Relaxed structures from a DFT study of CCHCHC adsorbed on Si/Ti-terminated C54-TiSi2(131) (axes a < b < c)

They can include metastable forms and reference structures, such as a clean host or a free molecule. Learned potentials proposed many of the starting structures, and made any amorphous part.

A slab (C4H2Si48Ti24), relaxed in rev-vdW-DF2 with the first 36 atoms held:
78
Lattice="11.2998 0 0 -0.3276 9.7828 0 0 0 22.5" pbc="T T F"
Ti 2.534 0.134 6.02
Si -0.004 1.211 6
Si 8.731 2.317 6.04
Ti 6.192 3.394 6.02
Si 3.653 4.472 6
Si 1.088 5.578 6.04
Ti 9.849 6.655 6.02
Si 7.311 7.733 6
Si 4.746 8.839 6.04
Si 6.667 0.95 6.576
Si 4.103 2.057 6.615
Ti 1.564 3.134 6.596
Si 10.325 4.211 6.576
Si 7.76 5.317 6.615
Ti 5.221 6.395 6.596
Si 2.682 7.472 6.576
Si 0.117 8.578 6.615
Ti 8.879 9.656 6.596
Si 4.083 0.167 8.302
Si 1.518 1.274 8.342
Ti 10.279 2.351 8.322
Si 7.74 3.428 8.302
Si 5.175 4.535 8.342
Ti 2.636 5.612 8.322
Si 0.098 6.689 8.302
Si 8.832 7.796 8.342
Ti 6.294 8.873 8.322
Si 8.189 1.013 8.918
Ti 5.651 2.09 8.898
Si 3.112 3.168 8.878
Si 0.547 4.274 8.918
Ti 9.308 5.351 8.898
Si 6.769 6.428 8.878
Si 4.204 7.535 8.918
Ti 1.666 8.612 8.898
Si 10.427 9.69 8.878
Si 5.62 0.21 10.592
Ti 3.053 1.291 10.621
Si 0.498 2.381 10.621
Si 4.191 5.66 10.61
Si 7.829 8.892 10.592
Si 9.248 3.527 10.708
Ti 6.729 4.588 10.67
Si 1.603 6.803 10.705
Ti 10.359 7.847 10.683
Ti 9.707 1.046 11.244
Si 7.219 2.141 11.17
Si 4.627 3.26 11.216
Ti 2.087 4.342 11.177
Si 10.875 5.398 11.182
Si 3.24 8.653 11.206
Si 8.256 6.517 11.322
Ti 5.73 7.571 11.294
Si 0.632 9.76 11.273
Ti 7.128 0.241 12.84
Si 4.721 1.246 12.794
Si 2.167 2.502 12.752
Ti 10.846 3.51 12.922
Ti 3.176 6.792 12.914
Si 9.266 8.893 12.948
Si 8.333 4.52 12.998
Si 5.738 5.681 12.985
Si 0.703 7.872 13.044
Ti 6.081 3.195 13.441
Ti 2.565 0.123 13.497
Si 3.649 4.33 13.463
Si 1.07 5.451 13.463
Ti 9.883 6.49 13.466
Si 8.588 2.172 13.602
Si 7.271 7.589 13.593
Si 4.704 8.713 13.61
Si 10.694 1.036 13.722
C 1.073 1.748 14.097
C 3.857 2.481 14.136
C 1.859 1.554 15.305
C 3.236 1.809 15.287
H 1.408 1.105 16.198
H 3.839 1.516 16.153

A slab (C4H2Si48Ti24), relaxed in rev-vdW-DF2 with the first 36 atoms held:
78
Lattice="11.2998 0 0 -0.3276 9.7828 0 0 0 22.5" pbc="T T F"
Ti 2.534 0.134 6.02
Si -0.004 1.211 6
Si 8.731 2.317 6.04
Ti 6.192 3.394 6.02
Si 3.653 4.472 6
Si 1.088 5.578 6.04
Ti 9.849 6.655 6.02
Si 7.311 7.733 6
Si 4.746 8.839 6.04
Si 6.667 0.95 6.576
Si 4.103 2.057 6.615
Ti 1.564 3.134 6.596
Si 10.325 4.211 6.576
Si 7.76 5.317 6.615
Ti 5.221 6.395 6.596
Si 2.682 7.472 6.576
Si 0.117 8.578 6.615
Ti 8.879 9.656 6.596
Si 4.083 0.167 8.302
Si 1.518 1.274 8.342
Ti 10.279 2.351 8.322
Si 7.74 3.428 8.302
Si 5.175 4.535 8.342
Ti 2.636 5.612 8.322
Si 0.098 6.689 8.302
Si 8.832 7.796 8.342
Ti 6.294 8.873 8.322
Si 8.189 1.013 8.918
Ti 5.651 2.09 8.898
Si 3.112 3.168 8.878
Si 0.547 4.274 8.918
Ti 9.308 5.351 8.898
Si 6.769 6.428 8.878
Si 4.204 7.535 8.918
Ti 1.666 8.612 8.898
Si 10.427 9.69 8.878
Si 5.574 0.248 10.639
Ti 3.047 1.322 10.642
Si 4.182 5.666 10.624
Si 7.822 8.895 10.564
Si 0.505 2.398 10.675
Si 9.248 3.506 10.707
Ti 6.732 4.585 10.671
Si 1.61 6.779 10.677
Ti 10.358 7.824 10.661
Si 7.195 2.128 11.155
Si 4.649 3.258 11.197
Ti 2.108 4.332 11.204
Si 10.876 5.36 11.185
Ti 5.724 7.59 11.243
Si 3.223 8.682 11.175
Si 0.629 9.763 11.23
Ti 9.691 1.038 11.284
Si 8.254 6.524 11.29
Ti 7.104 0.206 12.824
Si 4.715 1.237 12.894
Si 2.561 2.547 12.873
Si 5.655 5.718 12.928
Ti 3.143 6.849 12.875
Si 9.187 8.841 12.853
Si 8.31 4.53 12.959
Si 0.635 7.887 12.994
Ti 10.926 3.448 13.064
Ti 6.13 3.261 13.419
Si 1.068 5.471 13.375
Ti 9.86 6.489 13.449
Ti 2.494 0.073 13.453
Si 11.072 0.852 13.573
Si 7.233 7.543 13.577
Si 4.689 8.686 13.56
Si 8.446 2.129 13.678
Si 3.664 4.535 13.655
C 1.268 1.928 14.063
C 10.006 2 14.627
C 0.864 2.865 15.087
C 10.78 2.914 15.375
H 1.587 3.504 15.604
H 10.369 3.649 16.075

A slab (C4H2Si48Ti24), relaxed in rev-vdW-DF2 with the first 36 atoms held:
78
Lattice="11.2998 0 0 -0.3276 9.7828 0 0 0 22.5" pbc="T T F"
Ti 2.534 0.134 6.02
Si -0.004 1.211 6
Si 8.731 2.317 6.04
Ti 6.192 3.394 6.02
Si 3.653 4.472 6
Si 1.088 5.578 6.04
Ti 9.849 6.655 6.02
Si 7.311 7.733 6
Si 4.746 8.839 6.04
Si 6.667 0.95 6.576
Si 4.103 2.057 6.615
Ti 1.564 3.134 6.596
Si 10.325 4.211 6.576
Si 7.76 5.317 6.615
Ti 5.221 6.395 6.596
Si 2.682 7.472 6.576
Si 0.117 8.578 6.615
Ti 8.879 9.656 6.596
Si 4.083 0.167 8.302
Si 1.518 1.274 8.342
Ti 10.279 2.351 8.322
Si 7.74 3.428 8.302
Si 5.175 4.535 8.342
Ti 2.636 5.612 8.322
Si 0.098 6.689 8.302
Si 8.832 7.796 8.342
Ti 6.294 8.873 8.322
Si 8.189 1.013 8.918
Ti 5.651 2.09 8.898
Si 3.112 3.168 8.878
Si 0.547 4.274 8.918
Ti 9.308 5.351 8.898
Si 6.769 6.428 8.878
Si 4.204 7.535 8.918
Ti 1.666 8.612 8.898
Si 10.427 9.69 8.878
Si 5.606 0.233 10.621
Si 0.502 2.386 10.58
Si 4.174 5.654 10.629
Si 7.832 8.912 10.6
Ti 3.044 1.318 10.685
Si 9.261 3.519 10.687
Ti 6.715 4.595 10.666
Si 1.607 6.78 10.688
Ti 10.357 7.847 10.672
Si 7.219 2.124 11.127
Si 4.632 3.238 11.166
Si 10.874 5.415 11.199
Si 3.231 8.658 11.204
Ti 9.713 1.056 11.258
Ti 2.09 4.299 11.264
Si 8.251 6.544 11.294
Ti 5.722 7.574 11.252
Si 0.608 9.779 11.278
Si 1.822 2.375 12.813
Ti 7.116 0.326 12.937
Si 4.604 1.337 12.941
Ti 10.796 3.529 12.903
Si 8.362 4.599 12.895
Ti 3.141 6.784 12.916
Si 0.684 7.803 12.915
Si 9.277 8.947 12.919
Si 5.62 5.734 13.003
Ti 6.253 3.232 13.376
Si 3.557 4.28 13.508
Ti 9.848 6.543 13.479
Si 7.253 7.559 13.514
Ti 2.179 9.773 13.464
Si -0.033 0.975 13.563
Si 8.83 2.142 13.565
Si 1.023 5.416 13.556
Si 4.705 8.695 13.566
C 4.381 2.741 14.301
C 7.25 1.65 14.485
C 5.267 2.886 15.427
C 6.607 2.404 15.505
H 4.996 3.612 16.203
H 7.191 2.81 16.34

A slab (C4H2Si48Ti24), relaxed in rev-vdW-DF2 with the first 36 atoms held:
78
Lattice="11.2998 0 0 -0.3276 9.7828 0 0 0 22.5" pbc="T T F"
Ti 2.534 0.134 6.02
Si -0.004 1.211 6
Si 8.731 2.317 6.04
Ti 6.192 3.394 6.02
Si 3.653 4.472 6
Si 1.088 5.578 6.04
Ti 9.849 6.655 6.02
Si 7.311 7.733 6
Si 4.746 8.839 6.04
Si 6.667 0.95 6.576
Si 4.103 2.057 6.615
Ti 1.564 3.134 6.596
Si 10.325 4.211 6.576
Si 7.76 5.317 6.615
Ti 5.221 6.395 6.596
Si 2.682 7.472 6.576
Si 0.117 8.578 6.615
Ti 8.879 9.656 6.596
Si 4.083 0.167 8.302
Si 1.518 1.274 8.342
Ti 10.279 2.351 8.322
Si 7.74 3.428 8.302
Si 5.175 4.535 8.342
Ti 2.636 5.612 8.322
Si 0.098 6.689 8.302
Si 8.832 7.796 8.342
Ti 6.294 8.873 8.322
Si 8.189 1.013 8.918
Ti 5.651 2.09 8.898
Si 3.112 3.168 8.878
Si 0.547 4.274 8.918
Ti 9.308 5.351 8.898
Si 6.769 6.428 8.878
Si 4.204 7.535 8.918
Ti 1.666 8.612 8.898
Si 10.427 9.69 8.878
Si 5.627 0.206 10.627
Ti 3.024 1.314 10.645
Si 0.514 2.392 10.628
Si 4.146 5.698 10.605
Si 7.822 8.908 10.645
Si 9.248 3.512 10.681
Ti 6.716 4.58 10.657
Si 1.581 6.768 10.681
Ti 10.345 7.845 10.675
Ti 9.733 1.048 11.217
Si 7.216 2.14 11.198
Si 4.575 3.374 11.21
Ti 2.071 4.298 11.246
Si 10.862 5.403 11.205
Si 3.216 8.633 11.17
Si 0.926 0.005 11.278
Si 8.25 6.517 11.306
Ti 5.738 7.56 11.274
Si 4.626 1.444 12.541
Ti 10.785 3.506 12.885
Si 8.305 4.522 12.943
Si 5.686 5.629 12.945
Si 0.636 7.836 12.882
Ti 7.079 0.293 12.957
Si 1.99 2.437 13.026
Ti 3.132 6.81 13.019
Si 9.262 9.003 12.994
Si 11.261 1.024 13.512
Si 8.744 2.076 13.547
Ti 6.193 3.18 13.451
Si 3.649 4.233 13.517
Si 1.024 5.39 13.526
Ti 9.851 6.519 13.465
Ti 2.373 9.728 13.473
Si 7.357 7.53 13.582
Si 4.979 8.426 13.579
C 5.026 0.525 14.095
C 3.419 7.97 14.618
C 4.133 0.506 15.252
C 3.206 9.044 15.539
H 3.936 1.404 15.844
H 2.517 8.934 16.385

A slab (C4H2Si48Ti24), relaxed in rev-vdW-DF2 with the first 36 atoms held:
78
Lattice="11.2998 0 0 -0.3276 9.7828 0 0 0 22.5" pbc="T T F"
Ti 2.534 0.134 6.02
Si -0.004 1.211 6
Si 8.731 2.317 6.04
Ti 6.192 3.394 6.02
Si 3.653 4.472 6
Si 1.088 5.578 6.04
Ti 9.849 6.655 6.02
Si 7.311 7.733 6
Si 4.746 8.839 6.04
Si 6.667 0.95 6.576
Si 4.103 2.057 6.615
Ti 1.564 3.134 6.596
Si 10.325 4.211 6.576
Si 7.76 5.317 6.615
Ti 5.221 6.395 6.596
Si 2.682 7.472 6.576
Si 0.117 8.578 6.615
Ti 8.879 9.656 6.596
Si 4.083 0.167 8.302
Si 1.518 1.274 8.342
Ti 10.279 2.351 8.322
Si 7.74 3.428 8.302
Si 5.175 4.535 8.342
Ti 2.636 5.612 8.322
Si 0.098 6.689 8.302
Si 8.832 7.796 8.342
Ti 6.294 8.873 8.322
Si 8.189 1.013 8.918
Ti 5.651 2.09 8.898
Si 3.112 3.168 8.878
Si 0.547 4.274 8.918
Ti 9.308 5.351 8.898
Si 6.769 6.428 8.878
Si 4.204 7.535 8.918
Ti 1.666 8.612 8.898
Si 10.427 9.69 8.878
Si 0.473 2.368 10.527
Si 5.627 0.221 10.606
Si 4.18 5.65 10.647
Si 7.851 8.905 10.609
Ti 3.046 1.288 10.671
Si 9.233 3.537 10.698
Ti 6.713 4.606 10.669
Si 1.614 6.775 10.713
Ti 10.376 7.848 10.674
Si 7.229 2.149 11.146
Ti 9.706 1.058 11.247
Si 4.649 3.23 11.169
Ti 2.068 4.277 11.237
Si 10.879 5.412 11.187
Ti 5.75 7.589 11.237
Si 3.239 8.629 11.247
Si 8.289 6.518 11.272
Si 0.629 9.741 11.311
Si 1.64 2.237 12.72
Ti 7.147 0.281 12.837
Si 4.689 1.207 12.901
Ti 10.735 3.545 12.886
Si 9.344 8.96 12.941
Si 8.296 4.584 13.033
Si 5.919 5.836 12.982
Ti 3.231 6.69 13
Si 0.732 7.831 13.042
Si 3.433 3.943 13.293
Ti 6.038 3.279 13.427
Ti 9.878 6.527 13.447
Ti 2.583 0.041 13.507
Si 8.607 2.201 13.498
Si 1.01 5.427 13.525
Si 7.309 7.698 13.595
Si 4.756 8.655 13.553
Si 11.048 1.089 13.713
C 4.702 5.031 14.134
C 4.018 2.396 14.267
C 5.163 4.286 15.313
C 4.809 2.914 15.366
H 5.796 4.743 16.079
H 5.204 2.276 16.163
